Relaxed structures from a DFT study of interstitial H in amorphous In-Ga-Zn oxide (In:Ga:Zn = 1:3:6)

They can include metastable forms and reference structures, such as a clean host or a free molecule. Learned potentials proposed many of the starting structures, and made any amorphous part.

A periodic cell (Ga21HIn7O84Zn42, charge +1), relaxed in HSE06:
155
Lattice="12.533 0 0 0 12.533 0 0 0 12.533" pbc="T T T"
Zn 12.155 8.638 0.065
Ga 5.625 9.864 0.101
Zn 10.665 2.572 0.201
Ga 12.339 5.492 0.198
Zn 8.148 0.62 0.329
O 1.599 5.111 0.338
Zn 9.794 10.33 0.383
In 8.246 4.504 0.532
Zn 2.534 11.058 0.476
O 6.211 4.944 0.762
O 3.734 7.475 0.894
O 11.685 10.433 0.874
O 8.183 9.449 0.959
O 11.414 4.183 1.081
O 8.468 2.51 1.16
O 12.01 7.045 1.226
O 11.235 1.027 1.256
Zn 4.803 0.98 1.483
Zn 2.671 5.998 1.586
O 1.884 9.648 1.628
O 6.731 0.308 1.686
O 5.052 10.238 1.884
H 4.368 10.996 1.869
O 3.363 12.194 1.894
O 8.804 5.658 2.212
Zn 10.401 6.642 2.243
Zn 5.453 4.238 2.357
Zn 0.234 10.349 2.469
Zn 7.332 1.934 2.65
O 5.145 2.396 2.744
In 3.346 8.71 2.694
Zn 8.155 8.838 2.746
Zn 12.085 4.034 2.914
O 3.976 5.31 2.944
Ga 11.506 0.806 3.016
Zn 6.262 11.536 2.995
Zn 0.262 7.351 3.086
O 9.99 8.353 3.116
O 0.424 12.195 3.096
O 2.074 6.943 3.302
Ga 2.247 12.303 3.377
O 9.889 0.234 3.71
O 11.614 5.862 3.666
O 1.307 4 3.802
O 11.454 2.438 3.913
Ga 8.111 5.858 3.92
O 7.598 10.444 3.868
O 6.537 4.915 3.981
O 7.311 7.549 3.955
O 0.025 9.129 3.969
Zn 5.319 6.455 4.109
O 2.532 1.359 4.245
Ga 2.532 5.262 4.157
O 4.56 8.256 4.241
O 5.147 0.097 4.327
Ga 4.312 1.786 4.298
O 2.619 10.789 4.39
O 7.726 2.191 4.468
Ga 9.054 11.417 4.527
Zn 9.622 2.106 4.644
Ga 10.825 8.854 4.619
Zn 1.038 2.513 5.012
Zn 6.572 3.438 5.35
In 6.46 8.948 5.34
O 9.28 5.401 5.359
Ga 11.13 5.839 5.424
Zn 1.284 9.775 5.388
O 10.134 10.29 5.502
O 4.697 2.992 5.61
Zn 3.869 11.428 5.695
Zn 6.432 12.486 5.739
O 3.264 5.502 5.794
O 11.182 7.608 5.923
Zn 3.629 7.452 6.046
O 8.32 12.11 6.059
O 5.559 10.66 6.168
O 0.038 1.254 6.303
O 5.597 7.195 6.277
O 11.876 4.639 6.508
O 2.226 8.544 6.549
O 9.517 2.673 6.63
O 1.943 3.253 6.896
Ga 3.7 3.894 6.919
O 7.117 4.517 6.906
O 7.804 9.324 6.935
O 3.433 0.229 7.026
Ga 8.948 4.428 6.975
O 0.231 10.48 6.962
Zn 11.455 2.736 7.059
Ga 9.24 10.682 7.305
Ga 12.188 12.222 7.299
O 6.391 1.041 7.351
Zn 1.916 1.362 7.426
Zn 11.639 8.752 7.363
Ga 6.103 5.942 7.457
In 8.474 0.953 7.641
O 10.424 12.186 7.814
Zn 0.776 4.578 7.879
Zn 6.452 10.556 7.917
Ga 4.726 0.966 8.087
O 4.571 5.162 8.129
Zn 1.639 9.233 8.173
O 10.043 9.293 8.333
O 4.146 2.639 8.468
Zn 8.351 8.285 8.466
O 0.715 0.446 8.712
O 9.4 5.109 8.659
O 8.011 11.5 8.659
O 11.988 3.388 8.837
O 7.033 6.763 8.873
O 12.523 8.323 9.033
O 5.191 9.669 9.002
O 1.595 5.804 9.155
O 9.232 1.69 9.342
Zn 3.455 6.039 9.494
O 2.323 10.325 9.513
Zn 5.101 3.743 9.683
O 4.655 12.438 9.684
Ga 7.989 5.448 9.817
Zn 0.206 2.022 9.938
O 7.009 3.9 9.939
Ga 4.033 10.658 9.935
Zn 10.351 0.189 9.97
Zn 10.767 4.357 9.975
Zn 5.934 8.254 10.036
Zn 11.035 9.447 10.013
Zn 0.981 11.54 9.996
Ga 0.478 6.911 10.119
O 7.83 9.028 10.195
O 11.648 11.228 10.44
Ga 8.187 2.583 10.498
Zn 8.001 10.983 10.547
O 4.21 7.417 10.555
O 1.817 2.565 10.773
O 4.154 4.781 11.037
O 11.831 5.727 10.959
Ga 5.645 0.341 11.201
O 11.405 1.418 11.181
O 7.14 1.339 11.279
O 9.446 3.636 11.395
Zn 2.407 4.15 11.469
O 8.225 6.068 11.529
O 1.086 7.938 11.525
Zn 2.623 1.154 11.611
O 10.369 8.724 11.683
O 6.367 11.232 11.669
Zn 2.911 8.346 11.784
O 3.897 10.144 11.796
O 9.27 11.895 11.829
O 1.464 12.175 11.876
In 8.373 8.063 11.95
O 4.391 1.187 12.184
In 5.104 6.317 12.247
O 6.191 8.169 12.191
In 11.909 12.274 12.347

A periodic cell (Ga21HIn7O84Zn42, charge +1), relaxed in r2SCAN:
155
Lattice="12.533 0 0 0 12.533 0 0 0 12.533" pbc="T T T"
Zn 12.178 8.67 0.045
Ga 5.608 9.787 0.071
Zn 10.739 2.575 0.169
Ga 12.384 5.513 0.182
Zn 8.204 0.668 0.33
O 1.649 5.151 0.362
Zn 9.798 10.338 0.393
In 8.262 4.484 0.53
Zn 2.677 11.121 0.582
O 6.218 4.938 0.769
O 3.754 7.479 0.87
O 11.687 10.435 0.879
O 8.186 9.458 0.956
O 11.442 4.197 1.054
O 8.462 2.496 1.21
O 12.035 7.069 1.203
O 11.32 1.06 1.261
Zn 4.777 0.878 1.572
Zn 2.702 6.049 1.637
O 1.908 9.67 1.623
O 6.749 0.303 1.663
O 5.159 10.017 1.827
O 3.098 12.489 1.904
O 8.832 5.652 2.205
Zn 10.422 6.648 2.203
Zn 5.457 4.239 2.358
Zn 0.273 10.372 2.443
Zn 6.46 11.21 2.536
In 3.502 8.845 2.629
Zn 7.304 1.906 2.68
Zn 8.164 8.761 2.712
O 5.124 2.404 2.756
Zn 12.095 4.052 2.887
Ga 11.476 0.818 3.038
O 3.99 5.314 3.015
Zn 0.303 7.376 3.042
O 10.021 8.368 3.066
O 2.111 7.01 3.33
O 0.325 12.149 3.283
Ga 2.152 12.392 3.471
O 11.633 5.885 3.634
O 9.815 0.273 3.661
O 1.292 4.053 3.821
O 7.608 10.403 3.844
O 11.421 2.474 3.914
Ga 8.128 5.826 3.91
O 7.323 7.518 3.938
O 6.552 4.887 3.984
O 0.047 9.143 3.96
Zn 5.349 6.463 4.1
O 5.088 0.192 4.242
Ga 2.504 5.334 4.198
Ga 4.183 1.933 4.281
O 4.579 8.269 4.264
O 2.44 1.439 4.371
O 2.714 10.908 4.447
H 4.441 12.005 4.364
O 7.672 2.139 4.508
Ga 9.033 11.429 4.499
Zn 9.583 2.138 4.628
Ga 10.832 8.866 4.584
Zn 0.931 2.607 5.058
O 9.294 5.387 5.35
In 6.458 8.962 5.302
Zn 1.253 9.898 5.295
Zn 6.553 3.423 5.373
Ga 11.147 5.826 5.392
O 10.131 10.302 5.475
O 4.645 3.1 5.596
Zn 6.35 12.433 5.701
O 3.113 5.616 5.894
O 11.202 7.607 5.888
Zn 3.638 7.523 6.015
O 8.261 12.086 6.034
O 5.504 10.673 6.153
O 12.53 1.263 6.303
O 5.611 7.175 6.256
Zn 3.578 10.852 6.298
O 11.868 4.607 6.484
O 9.501 2.667 6.615
O 2.614 9.044 6.558
O 1.914 3.243 6.907
Ga 3.652 3.93 6.949
O 7.119 4.496 6.92
O 7.791 9.329 6.916
O 0.22 10.476 6.921
Ga 8.955 4.429 6.972
O 3.388 0.099 7.093
Zn 11.416 2.711 7.103
O 6.327 1.059 7.273
Zn 11.591 8.763 7.326
Ga 9.216 10.693 7.279
Ga 12.17 12.227 7.296
Zn 1.916 1.332 7.377
Ga 6.101 5.932 7.452
In 8.413 0.964 7.606
O 10.401 12.182 7.791
Zn 0.754 4.585 7.862
Zn 6.446 10.557 7.912
Ga 4.693 0.924 8.095
O 4.574 5.145 8.14
Zn 1.568 9.272 8.149
O 10.029 9.301 8.316
Zn 8.338 8.281 8.444
O 4.111 2.612 8.458
O 7.984 11.519 8.646
O 0.709 0.449 8.702
O 9.418 5.098 8.66
O 11.998 3.383 8.85
O 7.034 6.761 8.869
O 0.003 8.334 8.969
O 5.163 9.645 8.951
O 1.59 5.845 9.069
O 9.243 1.696 9.3
Zn 3.435 6.024 9.495
O 2.333 10.362 9.457
Zn 5.105 3.702 9.66
O 4.702 12.418 9.693
Ga 7.997 5.442 9.81
Zn 10.367 0.202 9.935
Zn 0.258 2.023 9.937
O 7.01 3.89 9.943
Ga 4.038 10.651 9.936
Zn 10.776 4.341 9.995
Zn 5.925 8.245 10.005
Zn 11.019 9.476 9.993
Zn 1.017 11.567 10.012
Ga 0.484 6.922 10.082
O 7.846 9.052 10.159
O 11.659 11.24 10.401
Ga 8.199 2.568 10.481
O 4.179 7.414 10.531
Zn 8.02 11.002 10.544
O 1.811 2.528 10.893
O 11.857 5.724 10.939
O 4.161 4.75 11.013
Ga 5.668 0.305 11.238
O 11.421 1.417 11.157
O 7.17 1.311 11.268
O 9.47 3.595 11.402
Zn 2.451 4.11 11.546
O 8.282 6.046 11.519
O 1.077 7.954 11.487
O 10.387 8.742 11.665
O 6.385 11.179 11.662
Zn 2.63 1.124 11.757
Zn 2.896 8.357 11.785
O 3.885 10.132 11.777
O 9.295 11.91 11.839
In 8.39 8.063 11.916
O 1.489 12.117 11.889
O 6.224 8.11 12.091
O 4.427 1.14 12.241
In 5.099 6.294 12.219
In 11.934 12.269 12.336

A periodic cell (Ga21HIn7O84Zn42, charge +1), relaxed in HSE06:
155
Lattice="12.533 0 0 0 12.533 0 0 0 12.533" pbc="T T T"
Zn 12.157 8.652 0.045
Ga 5.588 9.778 0.048
Zn 10.731 2.573 0.182
Ga 12.388 5.508 0.181
Zn 8.18 0.67 0.317
O 1.647 5.146 0.356
Zn 9.805 10.337 0.357
In 8.248 4.49 0.523
Zn 2.685 11.118 0.599
O 6.211 4.948 0.747
O 3.755 7.46 0.852
O 11.691 10.432 0.875
O 8.212 9.43 0.951
O 11.459 4.19 1.056
O 8.445 2.509 1.19
O 12.038 7.056 1.208
O 11.283 1.033 1.265
Zn 4.785 0.887 1.579
Zn 2.697 6.038 1.634
O 6.752 0.293 1.671
O 1.936 9.671 1.652
O 5.162 9.999 1.805
O 3.106 12.497 1.91
O 8.829 5.643 2.197
Zn 10.434 6.617 2.218
Zn 5.454 4.253 2.346
Zn 0.284 10.371 2.442
Zn 6.484 11.175 2.501
In 3.527 8.806 2.597
Zn 7.309 1.905 2.674
Zn 8.192 8.755 2.718
O 5.131 2.416 2.754
Zn 12.107 4.043 2.894
Ga 11.473 0.811 3.038
O 3.991 5.32 3.012
Zn 0.302 7.376 3.055
O 10.029 8.329 3.091
O 2.111 7.002 3.316
O 0.337 12.16 3.254
Ga 2.155 12.412 3.471
O 11.644 5.875 3.648
O 9.832 0.26 3.691
O 1.304 4.059 3.821
O 7.621 10.399 3.835
O 11.434 2.461 3.912
Ga 8.132 5.829 3.904
O 7.328 7.518 3.943
O 6.559 4.896 3.968
O 0.043 9.147 3.964
Zn 5.354 6.461 4.11
Ga 2.511 5.339 4.194
O 4.581 8.271 4.249
O 5.079 0.215 4.262
Ga 4.189 1.948 4.276
O 2.447 1.463 4.354
H 4.429 12.034 4.371
O 7.691 2.162 4.493
O 2.697 10.958 4.479
Ga 9.033 11.422 4.51
Zn 9.596 2.123 4.646
Ga 10.837 8.858 4.594
Zn 0.943 2.613 5.062
O 9.296 5.388 5.348
In 6.462 8.954 5.296
Zn 1.249 9.921 5.298
Zn 6.56 3.436 5.354
Ga 11.145 5.824 5.399
O 10.121 10.286 5.477
O 4.652 3.108 5.592
Zn 6.344 12.428 5.71
O 3.121 5.623 5.882
O 11.215 7.601 5.892
Zn 3.631 7.537 6.001
O 8.259 12.084 6.036
O 5.51 10.659 6.137
O 5.608 7.179 6.247
O 0.001 1.264 6.322
Zn 3.584 10.865 6.291
O 11.862 4.609 6.493
O 9.496 2.664 6.631
O 2.608 9.054 6.555
O 1.925 3.247 6.914
Ga 3.66 3.928 6.944
O 7.122 4.513 6.903
O 7.789 9.322 6.906
O 0.209 10.484 6.927
Ga 8.953 4.427 6.969
O 3.393 0.107 7.111
Zn 11.415 2.715 7.12
O 6.336 1.035 7.294
Zn 11.586 8.762 7.331
Ga 9.216 10.688 7.282
Ga 12.162 12.232 7.312
Zn 1.91 1.328 7.383
Ga 6.1 5.938 7.441
In 8.416 0.943 7.617
O 10.394 12.176 7.79
Zn 0.754 4.581 7.868
Zn 6.445 10.545 7.895
Ga 4.697 0.93 8.102
O 4.576 5.151 8.126
Zn 1.564 9.296 8.146
O 10.025 9.3 8.316
Zn 8.337 8.282 8.439
O 4.13 2.62 8.451
O 7.984 11.503 8.638
O 0.7 0.452 8.713
O 9.409 5.102 8.654
O 11.999 3.387 8.865
O 7.032 6.755 8.86
O 0.007 8.334 8.966
O 5.166 9.664 8.963
O 1.586 5.853 9.074
O 9.222 1.675 9.31
Zn 3.435 6.021 9.483
O 2.332 10.381 9.454
Zn 5.11 3.716 9.655
O 4.696 12.427 9.7
Ga 7.994 5.444 9.806
O 7.015 3.893 9.932
Ga 4.032 10.665 9.933
Zn 10.346 0.196 9.982
Zn 0.252 2.025 9.956
Zn 10.77 4.36 9.993
Zn 5.92 8.244 9.992
Zn 11.029 9.479 9.986
Zn 1.014 11.578 10.029
Ga 0.482 6.927 10.082
O 7.84 9.039 10.157
O 11.659 11.241 10.425
Ga 8.193 2.571 10.48
O 4.181 7.409 10.524
Zn 7.986 10.989 10.535
O 1.804 2.524 10.92
O 11.861 5.731 10.943
O 4.16 4.759 11.007
Ga 5.658 0.311 11.241
O 11.422 1.409 11.18
O 7.15 1.324 11.263
O 9.456 3.602 11.399
Zn 2.459 4.107 11.546
O 8.281 6.052 11.512
O 1.071 7.961 11.482
O 10.379 8.734 11.65
O 6.364 11.183 11.664
Zn 2.619 1.129 11.799
Zn 2.894 8.348 11.768
O 3.873 10.129 11.768
O 9.267 11.904 11.816
In 8.385 8.062 11.906
O 1.487 12.117 11.911
O 6.219 8.109 12.079
O 4.425 1.14 12.25
In 5.099 6.3 12.203
In 11.949 12.269 12.352

A periodic cell (Ga21HIn7O84Zn42, charge +1), relaxed in r2SCAN:
155
Lattice="12.533 0 0 0 12.533 0 0 0 12.533" pbc="T T T"
Zn 12.141 8.624 0.031
Zn 10.678 2.535 0.177
Ga 12.265 5.485 0.196
Ga 5.776 9.818 0.172
O 1.511 5.03 0.277
Zn 8.136 0.597 0.368
Zn 9.803 10.347 0.374
In 8.324 4.475 0.582
Zn 2.823 11.151 0.615
O 6.264 4.917 0.738
O 3.678 7.362 0.738
O 8.136 9.491 0.9
O 11.733 10.412 0.873
O 11.301 4.201 1.085
O 11.303 1.047 1.249
O 8.469 2.464 1.226
O 12.001 7.057 1.221
Zn 4.765 0.981 1.525
Zn 2.618 5.896 1.491
O 6.679 0.261 1.688
O 3.105 0.017 1.916
O 5.179 9.96 1.898
O 2.11 9.845 2.041
O 8.812 5.693 2.245
Zn 10.357 6.769 2.243
Zn 5.492 4.256 2.333
In 3.73 8.471 2.51
Zn 0.062 10.403 2.553
Zn 7.286 1.864 2.68
Zn 8.134 8.915 2.712
O 5.173 2.421 2.76
O 3.923 5.227 2.847
Zn 11.966 4.095 2.923
H 2.345 10.302 2.905
Zn 6.04 11.42 2.901
Ga 11.41 0.866 3.031
O 10.052 8.561 2.977
Zn 0.291 7.374 3.083
O 2.106 6.95 3.182
O 0.285 12.222 3.232
Ga 2.095 0 3.443
O 9.77 0.281 3.64
O 11.561 5.947 3.66
O 1.18 4.096 3.838
O 7.526 10.482 3.842
O 11.349 2.5 3.932
Ga 8.085 5.894 3.943
O 6.52 4.923 4.021
O 7.499 7.63 4.019
O 0.032 9.134 3.994
Ga 2.496 5.29 4.084
O 5.075 0.113 4.305
Ga 4.288 1.829 4.29
O 4.608 8.13 4.3
O 2.473 1.525 4.36
Zn 5.132 6.208 4.425
O 2.51 10.966 4.403
O 7.641 2.102 4.524
Ga 8.989 11.437 4.482
Ga 10.79 8.878 4.594
Zn 9.54 2.131 4.654
Zn 0.96 2.651 5.092
In 6.473 8.947 5.314
Zn 6.581 3.422 5.388
O 9.267 5.368 5.367
Ga 11.105 5.851 5.429
Zn 1.282 9.83 5.394
O 10.123 10.339 5.46
O 4.709 3.002 5.623
O 3.436 5.546 5.643
Zn 3.876 11.482 5.648
Zn 6.44 0.006 5.655
O 11.108 7.632 5.914
Zn 3.653 7.55 6.102
O 5.543 10.673 6.133
O 8.308 12.118 6.053
O 0.033 1.299 6.337
O 5.603 7.23 6.379
O 11.872 4.637 6.501
O 2.165 8.53 6.537
O 9.483 2.67 6.639
O 1.947 3.322 6.905
Ga 3.725 3.882 6.928
O 7.099 4.51 6.94
O 7.806 9.344 6.932
O 3.407 0.221 7.033
Ga 8.935 4.431 6.992
O 0.238 10.485 6.982
Zn 11.402 2.732 7.086
O 6.367 1.036 7.325
Zn 11.652 8.756 7.344
Ga 9.241 10.697 7.273
Ga 12.197 12.233 7.317
Zn 1.922 1.393 7.408
Ga 6.109 5.945 7.521
In 8.45 0.949 7.658
O 10.429 12.196 7.822
Zn 0.74 4.586 7.9
Zn 6.439 10.589 7.879
Ga 4.716 0.934 8.093
O 4.551 5.15 8.124
Zn 1.648 9.246 8.177
O 10.058 9.312 8.31
Zn 8.362 8.299 8.449
O 4.139 2.621 8.465
O 0.765 0.412 8.716
O 9.418 5.085 8.674
O 8.004 11.511 8.653
O 11.984 3.37 8.848
O 7.063 6.758 8.917
O 12.524 8.322 9.029
O 5.208 9.674 8.986
O 1.567 5.769 9.195
O 9.254 1.692 9.354
Zn 3.429 6.021 9.472
O 2.355 10.228 9.586
Zn 5.103 3.699 9.686
O 4.656 12.428 9.7
Ga 8.02 5.434 9.845
Zn 0.234 1.982 9.904
Zn 10.363 0.182 9.991
O 7.007 3.895 9.96
Zn 10.765 4.321 9.998
Zn 5.972 8.273 10.023
Zn 11.035 9.473 9.988
Ga 4.073 10.643 9.98
Zn 1.041 11.508 10.014
Ga 0.458 6.917 10.134
O 7.879 9.039 10.181
O 11.685 11.23 10.439
Ga 8.184 2.563 10.512
O 4.234 7.4 10.471
Zn 8.033 10.991 10.533
O 1.858 2.492 10.731
O 4.129 4.742 11.012
O 11.775 5.749 10.954
Ga 5.661 0.307 11.225
O 11.452 1.403 11.176
O 7.15 1.319 11.302
O 9.466 3.584 11.414
Zn 2.361 4.118 11.399
O 1.105 7.935 11.544
O 8.325 6.029 11.551
Zn 2.947 8.376 11.62
O 6.396 11.191 11.642
Zn 2.623 1.106 11.657
O 10.383 8.757 11.675
O 9.29 11.914 11.836
In 8.402 8.038 11.933
O 3.949 10.119 11.851
O 1.549 12.061 11.913
O 6.225 8.096 12.123
O 4.403 1.144 12.204
In 5.141 6.252 12.169
In 12.002 12.268 12.355

A periodic cell (Ga21HIn7O84Zn42, charge +1), relaxed in HSE06:
155
Lattice="12.533 0 0 0 12.533 0 0 0 12.533" pbc="T T T"
Zn 12.125 8.609 0.033
Zn 10.676 2.54 0.184
Ga 12.279 5.481 0.193
Ga 5.734 9.812 0.15
O 1.524 5.045 0.281
Zn 9.807 10.339 0.347
Zn 8.118 0.598 0.353
In 8.3 4.483 0.571
Zn 2.813 11.147 0.626
O 6.252 4.932 0.727
O 3.688 7.371 0.745
O 8.171 9.452 0.9
O 11.732 10.408 0.872
O 11.338 4.188 1.082
O 11.249 1.013 1.245
O 8.45 2.481 1.2
O 12.007 7.044 1.223
Zn 4.773 0.995 1.521
Zn 2.617 5.916 1.5
O 6.68 0.264 1.691
O 3.108 0.032 1.905
O 5.173 9.96 1.883
O 2.13 9.847 2.066
O 8.812 5.676 2.24
Zn 5.483 4.269 2.33
Zn 10.37 6.737 2.254
In 3.74 8.474 2.51
Zn 0.068 10.416 2.551
Zn 7.292 1.872 2.671
Zn 8.151 8.907 2.719
O 5.176 2.429 2.76
O 3.92 5.235 2.846
Zn 11.986 4.085 2.927
H 2.354 10.308 2.927
Zn 6.058 11.409 2.89
Ga 11.407 0.863 3.023
O 10.052 8.519 3.001
Zn 0.291 7.375 3.091
O 2.107 6.954 3.189
O 0.3 12.241 3.198
Ga 2.105 0.011 3.433
O 9.793 0.266 3.671
O 11.576 5.936 3.67
O 1.199 4.095 3.842
O 7.537 10.479 3.84
O 11.359 2.489 3.919
Ga 8.088 5.893 3.936
O 6.522 4.932 4.01
O 7.493 7.623 4.021
O 0.024 9.143 3.989
Ga 2.504 5.295 4.083
O 5.087 0.115 4.305
Ga 4.304 1.828 4.29
O 4.614 8.131 4.287
O 2.492 1.527 4.352
Zn 5.134 6.209 4.429
O 2.502 10.986 4.402
O 7.665 2.132 4.503
Ga 8.992 11.428 4.494
Ga 10.792 8.87 4.6
Zn 9.556 2.12 4.669
Zn 0.988 2.652 5.098
In 6.477 8.932 5.315
Zn 6.588 3.432 5.371
O 9.269 5.373 5.368
Ga 11.106 5.846 5.433
Zn 1.274 9.843 5.39
O 10.112 10.32 5.464
O 4.719 3.002 5.622
O 3.44 5.551 5.637
Zn 3.878 11.487 5.645
Zn 6.436 12.512 5.67
O 11.127 7.625 5.912
Zn 3.643 7.553 6.08
O 5.542 10.655 6.119
O 8.311 12.116 6.057
O 0.037 1.3 6.347
O 5.601 7.229 6.373
O 11.872 4.638 6.504
O 2.183 8.566 6.533
O 9.484 2.668 6.652
O 1.961 3.318 6.913
Ga 3.738 3.868 6.933
O 7.103 4.522 6.927
O 7.802 9.337 6.926
O 3.417 0.228 7.035
Ga 8.933 4.429 6.989
O 0.225 10.496 6.978
Zn 11.405 2.739 7.099
O 6.374 1.016 7.333
Zn 11.641 8.759 7.346
Ga 9.236 10.694 7.278
Ga 12.187 12.24 7.327
Zn 1.917 1.38 7.409
Ga 6.108 5.946 7.513
In 8.449 0.934 7.664
O 10.421 12.193 7.821
Zn 0.746 4.586 7.9
Zn 6.435 10.57 7.869
Ga 4.722 0.935 8.095
O 4.554 5.148 8.115
Zn 1.631 9.264 8.171
O 10.052 9.312 8.31
Zn 8.36 8.298 8.445
O 4.158 2.62 8.467
O 8.001 11.499 8.646
O 0.753 0.42 8.723
O 9.41 5.09 8.669
O 11.99 3.378 8.859
O 7.059 6.75 8.91
O 12.523 8.325 9.024
O 5.208 9.681 8.999
O 1.568 5.799 9.173
O 9.233 1.678 9.357
Zn 3.43 6.012 9.468
O 2.352 10.262 9.563
Zn 5.109 3.708 9.69
O 4.664 12.426 9.695
Ga 8.016 5.433 9.843
Zn 0.231 1.991 9.923
Zn 10.345 0.18 10.021
O 7.012 3.895 9.956
Zn 10.763 4.341 9.993
Zn 5.964 8.265 10.016
Zn 11.04 9.475 9.983
Ga 4.063 10.652 9.97
Zn 1.033 11.522 10.029
Ga 0.46 6.924 10.128
O 7.872 9.027 10.179
Ga 8.182 2.565 10.513
O 4.231 7.39 10.477
Zn 8 10.977 10.527
O 11.681 11.23 10.457
O 1.837 2.49 10.789
O 4.133 4.751 11.014
O 11.79 5.753 10.955
Ga 5.651 0.31 11.223
O 11.449 1.397 11.19
O 7.136 1.323 11.29
O 9.455 3.595 11.41
Zn 2.383 4.109 11.43
O 8.317 6.037 11.545
O 1.099 7.947 11.533
Zn 2.943 8.366 11.62
O 6.374 11.192 11.649
Zn 2.606 1.109 11.715
O 10.379 8.744 11.659
O 3.929 10.12 11.841
O 9.266 11.901 11.818
In 8.396 8.039 11.922
O 1.533 12.062 11.935
O 6.217 8.103 12.116
O 4.402 1.15 12.201
In 5.135 6.265 12.168
In 11.997 12.265 12.362

A periodic cell (Ga21HIn7O84Zn42, charge -1), relaxed in r2SCAN:
155
Lattice="12.533 0 0 0 12.533 0 0 0 12.533" pbc="T T T"
Zn 12.196 8.691 0.072
Zn 10.752 2.608 0.157
Ga 12.36 5.54 0.167
Ga 5.685 9.836 0.161
O 1.624 5.289 0.263
Zn 8.169 0.617 0.434
Zn 9.79 10.304 0.479
Zn 2.653 11.093 0.537
In 8.161 4.484 0.619
O 6.11 4.926 0.798
H 3.441 3.245 0.854
O 3.774 7.54 0.888
O 11.685 10.449 0.903
O 8.168 9.418 0.951
O 11.462 4.21 1.063
O 11.329 1.1 1.244
O 12.002 7.087 1.22
O 8.4 2.511 1.262
Zn 4.771 0.849 1.529
Zn 2.605 6.17 1.584
O 1.889 9.664 1.619
O 6.716 0.281 1.731
Zn 4.722 3.916 1.698
O 3.076 12.479 1.841
O 5.159 10.062 1.9
O 8.81 5.684 2.245
Zn 10.379 6.714 2.225
Zn 0.27 10.387 2.471
Zn 7.19 1.973 2.705
In 3.497 8.901 2.672
O 5.145 2.359 2.754
Zn 8.124 8.87 2.752
Zn 12.04 4.068 2.92
O 3.904 5.244 2.863
Zn 6.111 11.421 2.916
Ga 11.455 0.843 3.023
Zn 0.279 7.386 3.068
O 10.015 8.46 3.052
O 2.084 6.992 3.341
O 0.322 12.188 3.265
Ga 2.162 12.373 3.41
O 9.802 0.265 3.626
O 11.591 5.911 3.657
O 1.241 4.024 3.843
Zn 5.274 6.338 3.809
O 11.338 2.49 3.902
O 7.56 10.466 3.866
Ga 8.105 5.88 3.964
O 7.387 7.593 3.994
O 0.047 9.152 3.966
O 6.554 4.96 4.064
Ga 2.502 5.284 4.131
O 4.609 8.126 4.226
O 5.091 0.089 4.312
Ga 4.282 1.796 4.303
O 2.66 10.796 4.329
O 2.492 1.384 4.353
Ga 9.019 11.435 4.484
O 7.625 2.113 4.558
Zn 9.529 2.136 4.611
Ga 10.834 8.898 4.592
Zn 1.032 2.57 5.081
Zn 6.524 3.496 5.341
O 9.291 5.423 5.398
Ga 11.135 5.872 5.428
In 6.441 8.931 5.356
Zn 1.33 9.778 5.352
O 10.15 10.346 5.469
Zn 6.466 0.021 5.645
O 4.679 2.973 5.638
Zn 3.889 11.459 5.669
O 3.284 5.493 5.762
O 11.177 7.652 5.915
Zn 3.67 7.436 6.013
O 8.336 12.129 6.053
O 5.579 10.699 6.161
O 0.03 1.313 6.302
O 11.874 4.659 6.514
O 5.563 7.375 6.523
O 2.237 8.53 6.508
O 9.506 2.7 6.625
O 1.935 3.286 6.926
Ga 3.698 3.922 6.918
O 7.832 9.362 6.933
O 0.281 10.52 6.921
O 3.42 0.209 7.04
Ga 8.925 4.449 6.997
O 7.091 4.541 6.951
Zn 11.434 2.759 7.083
O 6.387 1.052 7.312
Zn 11.685 8.817 7.332
Ga 9.258 10.716 7.279
Ga 12.245 12.258 7.27
Zn 1.964 1.408 7.472
Ga 6.078 5.981 7.504
In 8.458 0.991 7.631
O 10.468 12.235 7.778
Zn 0.764 4.627 7.88
Zn 6.474 10.604 7.913
Ga 4.74 0.944 8.082
O 4.555 5.146 8.152
Zn 1.703 9.212 8.15
O 10.075 9.329 8.301
O 4.119 2.607 8.475
Zn 8.361 8.313 8.454
O 0.743 0.484 8.724
O 9.405 5.087 8.697
O 8.051 11.539 8.675
O 12.019 3.394 8.859
O 7.058 6.763 8.934
O 1.568 5.926 9.036
O 0.005 8.388 9.019
O 5.231 9.665 8.983
O 9.268 1.736 9.325
O 2.357 10.342 9.472
Zn 3.386 5.973 9.57
O 4.757 12.397 9.649
Zn 5.088 3.718 9.676
Zn 10.504 0.286 9.811
Ga 7.984 5.418 9.857
Ga 4.071 10.642 9.938
Zn 0.359 2.119 9.998
O 7.01 3.857 9.971
Zn 10.779 4.344 10.003
Zn 5.949 8.256 10.025
Zn 11.031 9.47 10.002
Zn 1.018 11.55 9.999
Ga 0.481 6.957 10.103
O 7.912 9.065 10.179
O 11.647 11.261 10.375
Ga 8.216 2.557 10.54
O 4.169 7.436 10.523
Zn 8.126 11.019 10.58
O 1.911 2.586 10.94
O 11.806 5.778 10.933
O 4.174 4.784 11.012
O 11.463 1.456 11.133
Ga 5.716 0.259 11.204
O 7.204 1.285 11.317
O 9.464 3.611 11.45
O 1.09 8.002 11.503
O 8.226 6.024 11.579
O 10.403 8.749 11.687
O 6.46 11.166 11.668
Zn 2.606 1.094 11.774
Zn 2.922 8.39 11.784
O 3.941 10.163 11.796
In 8.408 8.045 11.922
O 1.438 12.1 11.881
Zn 2.732 3.901 12.024
O 9.344 11.912 11.964
O 6.229 8.148 12.097
O 4.429 1.01 12.196
In 5.098 6.342 12.211
In 11.85 12.267 12.314
